Relaxed structures from a DFT study of interstitial Si in SiC (P63mc); 4H polytype

They can include metastable forms, forms that only their symmetry keeps from distorting, and reference structures, such as a clean host or a free molecule. Many lattices were held, and may come from another functional. Learned potentials proposed many of the starting structures, and made any amorphous part.

A supercell with the defect (48 C and 49 Si atoms, charge -2), relaxed in r2SCAN:
97
Lattice="9.2337 5.3311 0 -9.2337 5.3311 0 0 5.3311 10.0772" pbc="T T T"
Si -1.494 2.776 0.01
Si -9.151 5.336 0.011
Si -6.143 5.263 0
Si -0.039 5.365 0.005
Si -4.691 7.871 0
Si 4.745 7.875 0.039
Si 6.613 6.111 0.523
C -1.481 2.726 1.934
C 1.55 2.672 1.887
C -6.152 5.325 1.893
C -3.072 5.327 1.889
C -0.004 5.355 1.894
C 3.024 5.365 1.885
C -4.62 7.939 1.887
C -1.545 8.017 1.891
C 1.534 8.008 1.887
C 4.602 8.007 1.939
C 0.037 10.671 1.909
C 6.318 5.406 2.234
Si 4.657 4.468 2.304
Si 0.024 1.793 2.538
Si -4.618 4.446 2.525
Si -1.521 4.476 2.541
Si 1.533 4.455 2.523
Si -6.153 7.1 2.521
Si -3.076 7.105 2.52
Si 0 7.12 2.512
Si 3.067 7.117 2.522
Si 1.557 9.771 2.52
Si 6.179 7.195 2.603
Si -1.463 9.765 2.61
C -4.613 9.781 4.342
C 1.536 4.433 4.415
C -1.534 4.459 4.431
C -6.16 7.108 4.411
C -3.067 7.112 4.416
C 0.003 7.101 4.41
C 3.073 7.102 4.412
C 1.541 9.761 4.405
C 4.623 9.787 4.421
C 0.007 12.431 4.427
C 6.161 7.165 4.484
C -1.489 9.746 4.484
Si 0.008 5.332 5.044
Si 3.097 5.314 5.012
Si -7.691 7.995 5.047
Si -4.613 8.035 4.996
Si 1.536 7.987 5.034
Si 4.6 8.006 5.043
Si -3.076 10.67 4.992
Si 3.066 10.655 5.013
Si -3.073 5.343 5.058
Si -1.526 7.987 5.065
Si 7.71 8.011 5.053
Si 0.016 10.654 5.063
C 0 5.328 6.927
C -4.616 8.014 6.877
C -1.542 7.988 6.94
C 1.514 7.98 6.918
C 4.572 7.98 6.904
C -6.162 10.644 6.91
C 3.03 10.635 6.871
C -3.084 10.666 6.901
C -0.006 10.664 6.937
C -1.519 13.326 6.918
C 1.539 13.326 6.934
C 6.145 10.659 6.958
Si 6.133 8.829 7.499
Si -3.083 8.892 7.54
Si 3.046 8.872 7.534
Si -4.631 11.529 7.545
Si 4.539 11.567 7.472
Si -1.528 6.226 7.593
Si 1.545 6.206 7.561
Si -6.147 8.871 7.577
Si -0.006 8.892 7.567
Si -1.554 11.552 7.558
Si 1.523 11.553 7.566
Si -0.002 14.221 7.566
C 4.264 11.599 9.243
C 6.076 8.608 9.306
C -1.257 6.37 9.431
C -3.054 8.913 9.419
C 3.024 8.852 9.417
C -4.654 11.464 9.438
C 1.436 11.576 9.448
C 1.598 6.201 9.458
C -6.133 8.843 9.466
C 0.035 8.955 9.457
C -1.568 11.556 9.457
C -0.019 14.235 9.459
Si 5.238 10.115 9.9
Si 1.524 7.98 10.071
Si -3.093 10.658 10.066
Si 2.929 10.66 10.071
Si -1.568 13.343 10.068
Si 1.544 13.33 10.071

A supercell with the defect (48 C and 49 Si atoms, charge -2), relaxed in HSE06:
97
Lattice="9.2337 5.3311 0 -9.2337 5.3311 0 0 5.3311 10.0772" pbc="T T T"
Si -1.489 2.78 0.008
Si -9.148 5.337 0.012
Si -6.142 5.259 0
Si -0.041 5.368 0.005
Si 4.746 7.87 0.039
Si 6.619 6.106 0.523
C -1.483 2.726 1.932
C 1.549 2.672 1.887
C -6.151 5.325 1.894
C -3.072 5.327 1.889
C -0.005 5.356 1.895
C 3.024 5.365 1.884
C -4.62 7.94 1.886
C -1.546 8.018 1.892
C 1.533 8.008 1.887
C 4.603 8.006 1.94
C 0.038 10.671 1.91
C 6.32 5.41 2.236
Si 4.659 4.47 2.298
Si 0.022 1.793 2.537
Si -4.618 4.446 2.525
Si -1.521 4.477 2.541
Si 1.533 4.455 2.523
Si -6.153 7.101 2.52
Si -3.076 7.105 2.52
Si 0 7.121 2.513
Si 3.067 7.116 2.522
Si 1.557 9.772 2.521
Si 6.179 7.196 2.608
Si -1.462 9.765 2.612
C -4.613 9.782 4.338
C 1.535 4.433 4.415
C -1.534 4.46 4.432
C -6.16 7.108 4.41
C -3.068 7.112 4.416
C 0.003 7.102 4.41
C 3.072 7.102 4.412
C 1.541 9.761 4.406
C 4.623 9.787 4.422
C 0.006 12.432 4.426
C 6.16 7.167 4.488
C -1.489 9.745 4.485
Si 0.008 5.333 5.044
Si 3.098 5.313 5.011
Si -7.692 7.995 5.047
Si -4.613 8.035 4.994
Si 1.536 7.987 5.035
Si 4.599 8.007 5.043
Si -3.076 10.67 4.989
Si 3.065 10.656 5.012
Si -3.073 5.343 5.059
Si -1.526 7.986 5.066
Si 7.71 8.011 5.053
Si 0.016 10.655 5.064
C 0 5.329 6.928
C -4.616 8.014 6.876
C -1.542 7.988 6.94
C 1.515 7.98 6.919
C 4.57 7.98 6.904
C -6.162 10.643 6.909
C 3.029 10.635 6.871
C -3.084 10.666 6.899
C -0.007 10.665 6.937
C -1.519 13.327 6.918
C 1.538 13.326 6.934
C 6.146 10.659 6.961
Si 6.132 8.827 7.499
Si -3.083 8.892 7.54
Si 3.046 8.873 7.537
Si -4.632 11.528 7.544
Si 4.538 11.566 7.471
Si -1.527 6.226 7.595
Si 1.545 6.205 7.561
Si -6.146 8.87 7.577
Si -0.006 8.893 7.568
Si -1.555 11.552 7.557
Si 1.522 11.553 7.566
Si -0.001 14.222 7.567
C 4.259 11.595 9.243
C 6.07 8.601 9.305
C -1.249 6.377 9.434
C -3.053 8.911 9.419
C 3.026 8.853 9.421
C -4.655 11.459 9.436
C 1.432 11.578 9.448
C 1.602 6.2 9.458
C -6.131 8.839 9.467
C 0.038 8.959 9.456
C -1.57 11.557 9.457
C -0.02 14.236 9.46
Si 5.241 10.118 9.895
Si 1.524 7.98 10.07
Si -3.094 10.656 10.065
Si 2.923 10.661 10.07
Si -4.693 13.195 10.076
Si -1.571 13.344 10.068
Si 1.544 13.331 10.071

A supercell with the defect (48 C and 49 Si atoms, charge -2), relaxed in PBEsol:
97
Lattice="9.2337 5.3311 0 -9.2337 5.3311 0 0 5.3311 10.0772" pbc="T T T"
Si -1.484 2.787 0.005
Si -9.149 5.335 0.014
Si -6.146 5.26 0.002
Si -0.043 5.369 0.008
Si -4.694 7.854 0.001
Si 4.728 7.889 0.034
Si 6.616 6.11 0.526
C -1.488 2.719 1.926
C 1.549 2.672 1.887
C -6.153 5.327 1.894
C -3.073 5.327 1.888
C -0.005 5.353 1.895
C 3.028 5.362 1.887
C -4.62 7.945 1.887
C -1.545 8.016 1.892
C 1.534 8.007 1.887
C 4.602 8.007 1.935
C 0.032 10.671 1.909
C 6.304 5.402 2.237
Si 4.652 4.465 2.329
Si 0.021 1.791 2.536
Si -4.619 4.448 2.525
Si -1.523 4.475 2.539
Si 1.531 4.453 2.523
Si -6.154 7.101 2.521
Si -3.075 7.105 2.52
Si 0.001 7.12 2.513
Si 3.066 7.117 2.522
Si 1.556 9.771 2.52
Si 6.174 7.199 2.612
Si -1.463 9.76 2.608
C -4.614 9.781 4.338
C 1.536 4.432 4.414
C -1.534 4.458 4.429
C -6.159 7.108 4.411
C -3.066 7.111 4.416
C 0.004 7.101 4.409
C 3.073 7.101 4.412
C 1.541 9.761 4.404
C 4.625 9.787 4.421
C 0.007 12.43 4.424
C 6.161 7.166 4.489
C -1.488 9.746 4.483
Si 0.009 5.332 5.043
Si 3.096 5.314 5.013
Si -7.691 7.994 5.047
Si -4.612 8.033 4.994
Si 1.537 7.987 5.035
Si 4.598 8.008 5.044
Si -3.074 10.67 4.987
Si 3.066 10.655 5.011
Si -3.072 5.342 5.058
Si -1.525 7.986 5.065
Si 7.713 8.012 5.053
Si 0.017 10.655 5.064
C -0.001 5.329 6.927
C -4.614 8.015 6.876
C -1.541 7.989 6.94
C 1.516 7.98 6.92
C 4.57 7.98 6.905
C -6.163 10.643 6.909
C 3.031 10.635 6.873
C -3.083 10.666 6.897
C -0.006 10.666 6.937
C -1.517 13.327 6.919
C 1.539 13.327 6.934
C 6.146 10.659 6.962
Si 6.133 8.828 7.496
Si -3.082 8.893 7.539
Si 3.048 8.875 7.537
Si -4.63 11.529 7.543
Si 4.541 11.568 7.471
Si -1.529 6.226 7.59
Si 1.544 6.206 7.561
Si -6.147 8.87 7.576
Si -0.004 8.893 7.565
Si -1.555 11.554 7.558
Si 1.525 11.555 7.566
Si -0.001 14.222 7.567
C 6.075 8.6 9.309
C 4.261 11.607 9.25
C -1.256 6.376 9.427
C -3.056 8.907 9.421
C 3.035 8.859 9.423
C -4.654 11.454 9.435
C 1.43 11.582 9.448
C 1.6 6.203 9.458
C -6.132 8.841 9.466
C 0.045 8.96 9.454
C -1.572 11.557 9.457
C -0.02 14.237 9.46
Si 5.226 10.109 9.894
Si 1.527 7.981 10.073
Si -3.092 10.656 10.068
Si 2.915 10.665 10.076
Si -1.566 13.344 10.072
Si 1.542 13.333 10.073

A supercell with the defect (48 C and 49 Si atoms, charge -2), relaxed in RPBE:
97
Lattice="9.2337 5.3311 0 -9.2337 5.3311 0 0 5.3311 10.0772" pbc="T T T"
Si -1.487 2.784 0.006
Si -9.15 5.335 0.013
Si -6.145 5.26 0.002
Si -0.042 5.367 0.008
Si -4.693 7.858 0.002
Si 4.736 7.884 0.038
Si 6.614 6.112 0.526
C -1.486 2.722 1.929
C 1.549 2.672 1.887
C -6.153 5.327 1.894
C -3.073 5.327 1.889
C -0.005 5.354 1.895
C 3.025 5.363 1.887
C -4.62 7.942 1.888
C -1.545 8.017 1.892
C 1.533 8.008 1.887
C 4.601 8.009 1.938
C 0.033 10.672 1.909
C 6.306 5.402 2.24
Si 4.652 4.466 2.318
Si 0.022 1.792 2.537
Si -4.619 4.448 2.525
Si -1.523 4.476 2.54
Si 1.53 4.453 2.524
Si -6.155 7.1 2.521
Si -3.075 7.105 2.521
Si 0 7.121 2.513
Si 3.065 7.117 2.523
Si 1.556 9.771 2.52
Si 6.175 7.2 2.609
Si -1.462 9.761 2.608
C -4.615 9.781 4.335
C 1.535 4.432 4.414
C -1.534 4.459 4.43
C -6.159 7.108 4.411
C -3.066 7.112 4.416
C 0.004 7.101 4.409
C 3.073 7.101 4.412
C 1.541 9.761 4.404
C 4.624 9.788 4.421
C 0.007 12.431 4.425
C 6.161 7.167 4.488
C -1.488 9.746 4.483
Si 0.009 5.332 5.043
Si 3.097 5.313 5.012
Si -7.691 7.994 5.048
Si -4.612 8.034 4.993
Si 1.536 7.987 5.035
Si 4.598 8.009 5.043
Si -3.075 10.67 4.985
Si 3.066 10.655 5.011
Si -3.072 5.343 5.059
Si -1.525 7.986 5.065
Si 7.713 8.012 5.053
Si 0.017 10.655 5.064
C -0.001 5.329 6.927
C -4.614 8.015 6.875
C -1.542 7.989 6.94
C 1.515 7.98 6.919
C 4.57 7.98 6.905
C -6.162 10.642 6.909
C 3.031 10.635 6.872
C -3.083 10.666 6.896
C -0.006 10.665 6.938
C -1.517 13.327 6.919
C 1.54 13.327 6.934
C 6.146 10.659 6.962
Si 6.133 8.829 7.497
Si -3.083 8.893 7.538
Si 3.048 8.874 7.536
Si -4.63 11.529 7.543
Si 4.542 11.567 7.471
Si -1.53 6.226 7.59
Si 1.545 6.206 7.561
Si -6.146 8.869 7.577
Si -0.005 8.892 7.565
Si -1.555 11.553 7.558
Si 1.525 11.554 7.567
Si 0 14.222 7.567
C 4.261 11.607 9.248
C 6.078 8.601 9.309
C -1.256 6.373 9.426
C -3.056 8.91 9.419
C 3.031 8.856 9.421
C -4.654 11.456 9.435
C 1.432 11.581 9.448
C 1.6 6.202 9.457
C -6.129 8.839 9.467
C 0.043 8.958 9.455
C -1.57 11.557 9.456
C -0.019 14.236 9.46
Si 5.229 10.109 9.897
Si 1.526 7.979 10.072
Si -3.092 10.657 10.067
Si 2.918 10.662 10.076
Si -1.565 13.343 10.071
Si 1.544 13.333 10.072
